Relaxed structures from a DFT study of SF6 adsorbed on a free monolayer of MoS2, with one top S in 16 missing

They can include metastable forms and reference structures, such as a clean host or a free molecule. Learned potentials proposed many of the starting structures, and made any amorphous part.

A slab (F6Mo16S32), relaxed in r2SCAN+rVV10 with the first atom held:
54
Lattice="12.6927 0 0 -6.3464 10.9922 0 0 0 24" pbc="T T F"
S 1.587 0.916 5.052
S 6.331 9.177 4.998
S 4.748 0.934 5.105
S 7.913 0.934 5.104
S 11.074 0.916 5.052
S -0.016 3.679 5.079
S 3.167 3.675 5.094
S 6.33 3.675 5.104
S 9.494 3.675 5.093
S -1.604 6.43 5.079
S 1.573 6.43 5.08
S 4.766 6.423 5.053
S 7.895 6.423 5.052
S -3.195 9.199 5.053
S -0.016 9.188 5.094
S 3.163 9.198 5.053
Mo -0.016 1.817 6.608
Mo 3.152 1.837 6.647
Mo 9.509 1.838 6.647
Mo -1.607 4.594 6.636
Mo 1.575 4.594 6.637
Mo 4.751 4.606 6.648
Mo 7.91 4.606 6.647
Mo -0.016 7.35 6.637
Mo -3.216 7.36 6.609
Mo 3.185 7.361 6.61
Mo 6.331 7.4 6.567
Mo -4.824 10.065 6.567
Mo -1.615 10.093 6.648
Mo 1.583 10.093 6.648
Mo 4.792 10.065 6.567
Mo 6.33 1.848 6.664
S 1.523 0.858 8.164
S 4.732 0.926 8.213
S 7.929 0.926 8.212
S 11.137 0.86 8.162
S -0.016 3.657 8.175
S 3.154 3.682 8.201
S 6.331 3.694 8.212
S 9.508 3.683 8.2
S -1.623 6.44 8.175
S 1.591 6.44 8.176
S 4.785 6.506 8.165
S 7.877 6.505 8.162
S -3.277 9.172 8.164
S -0.016 9.172 8.201
S 3.245 9.174 8.164
F 6.331 9.172 9.876
F 7.124 7.803 11.443
F -4.953 9.942 11.42
F 4.985 8.419 11.482
S 6.363 9.181 11.456
F 5.601 10.558 11.458
F 6.393 9.189 13.027

A slab (F6Mo16S32), relaxed in r2SCAN+rVV10 with the first atom held:
54
Lattice="12.6927 0 0 -6.3464 10.9922 0 0 0 24" pbc="T T F"
S 1.587 0.916 5.052
S 6.33 9.178 5.002
S 4.748 0.936 5.104
S 7.913 0.937 5.105
S 11.074 0.917 5.054
S -0.017 3.68 5.08
S 3.167 3.678 5.094
S 6.33 3.679 5.106
S 9.493 3.677 5.095
S -1.605 6.432 5.081
S 1.572 6.432 5.08
S 4.766 6.425 5.055
S 7.894 6.426 5.056
S -3.196 9.2 5.055
S -0.017 9.19 5.094
S 3.163 9.201 5.054
Mo -0.015 1.818 6.609
Mo 3.152 1.84 6.646
Mo 9.509 1.84 6.648
Mo -1.607 4.596 6.637
Mo 1.575 4.596 6.636
Mo 4.75 4.609 6.649
Mo 7.91 4.609 6.65
Mo -3.217 7.363 6.612
Mo -0.017 7.352 6.637
Mo 3.184 7.362 6.609
Mo 6.33 7.403 6.571
Mo -4.824 10.067 6.57
Mo -1.615 10.095 6.648
Mo 1.582 10.095 6.647
Mo 4.791 10.066 6.569
Mo 6.33 1.851 6.665
S 1.526 0.863 8.163
S 4.732 0.928 8.212
S 7.928 0.928 8.213
S 11.137 0.861 8.164
S -0.016 3.659 8.176
S 3.153 3.684 8.2
S 6.33 3.695 8.213
S 9.508 3.684 8.202
S -1.622 6.442 8.177
S 1.59 6.442 8.176
S 4.783 6.509 8.166
S 7.876 6.508 8.167
S -3.277 9.176 8.166
S -0.016 9.174 8.201
S 3.242 9.174 8.163
F 6.355 9.23 10.027
F 0.144 0.108 11.232
F 4.599 9.928 11.207
S 6.103 9.606 11.541
F 5.716 8.111 11.843
F -5.085 9.284 11.868
F 5.852 9.98 13.047

A slab (F6Mo16S32), relaxed in r2SCAN+rVV10 with the first atom held:
54
Lattice="12.6927 0 0 -6.3464 10.9922 0 0 0 24" pbc="T T F"
S 1.587 0.916 5.052
S 6.328 9.177 4.998
S 4.746 0.935 5.104
S 7.91 0.935 5.104
S 11.072 0.917 5.051
S -0.018 3.679 5.078
S 3.165 3.675 5.092
S 6.329 3.676 5.103
S 9.491 3.676 5.093
S -1.607 6.431 5.08
S 1.569 6.43 5.079
S 4.764 6.423 5.051
S 7.893 6.423 5.053
S -3.197 9.199 5.054
S -0.019 9.189 5.094
S 3.16 9.2 5.052
Mo -0.018 1.817 6.607
Mo 3.15 1.838 6.647
Mo 9.507 1.838 6.646
Mo -1.61 4.595 6.636
Mo 1.573 4.594 6.635
Mo 4.748 4.607 6.646
Mo 7.908 4.607 6.647
Mo -3.22 7.361 6.61
Mo -0.019 7.351 6.636
Mo 3.182 7.361 6.608
Mo 6.328 7.401 6.567
Mo -4.827 10.065 6.567
Mo -1.617 10.094 6.648
Mo 1.58 10.094 6.647
Mo 4.79 10.066 6.566
Mo 6.328 1.849 6.664
S 1.522 0.86 8.162
S 4.73 0.927 8.212
S 7.927 0.927 8.211
S 11.135 0.86 8.162
S -0.018 3.658 8.174
S 3.151 3.684 8.199
S 6.328 3.694 8.211
S 9.505 3.683 8.2
S -1.625 6.44 8.175
S 1.589 6.441 8.175
S 4.781 6.505 8.162
S 7.873 6.507 8.164
S -3.28 9.174 8.165
S -0.018 9.173 8.2
S 3.242 9.173 8.163
F 6.273 9.188 9.875
F 4.84 10.147 11.286
F 5.2 7.953 11.386
S 6.113 9.234 11.446
F -5.668 10.516 11.496
F 7.385 8.321 11.597
F 5.954 9.28 13.009

A slab (F6Mo16S32), relaxed in r2SCAN+rVV10 with the first atom held:
54
Lattice="12.6927 0 0 -6.3464 10.9922 0 0 0 24" pbc="T T F"
S 1.587 0.916 5.052
S 6.331 9.177 4.997
S 4.747 0.935 5.103
S 7.912 0.935 5.102
S 11.074 0.916 5.051
S -0.015 3.678 5.078
S 3.167 3.675 5.093
S 6.33 3.676 5.103
S 9.494 3.675 5.091
S -1.604 6.429 5.077
S 1.573 6.429 5.078
S 4.766 6.422 5.052
S 7.895 6.423 5.051
S -3.195 9.199 5.051
S -0.016 9.188 5.092
S 3.163 9.198 5.051
Mo -0.016 1.816 6.608
Mo 3.152 1.837 6.647
Mo 9.509 1.838 6.645
Mo -1.607 4.594 6.634
Mo 1.576 4.594 6.635
Mo 4.751 4.607 6.647
Mo 7.911 4.606 6.645
Mo -0.016 7.35 6.635
Mo -3.216 7.36 6.607
Mo 3.185 7.361 6.608
Mo 6.331 7.4 6.566
Mo -4.824 10.064 6.566
Mo -1.614 10.093 6.646
Mo 1.583 10.093 6.645
Mo 4.792 10.065 6.565
Mo 6.33 1.848 6.662
S 1.524 0.858 8.163
S 4.733 0.925 8.211
S 7.929 0.926 8.21
S 11.136 0.859 8.161
S -0.016 3.657 8.174
S 3.154 3.683 8.2
S 6.331 3.694 8.211
S 9.508 3.683 8.198
S -1.623 6.44 8.173
S 1.591 6.44 8.174
S 4.785 6.506 8.163
S 7.877 6.505 8.161
S -3.276 9.172 8.162
S -0.016 9.172 8.198
S 3.244 9.174 8.162
F 6.328 9.177 9.851
F 6.805 7.669 11.418
F 4.823 8.683 11.417
S 6.321 9.167 11.431
F -4.874 9.651 11.436
F 5.837 10.664 11.434
F 6.314 9.157 13.002
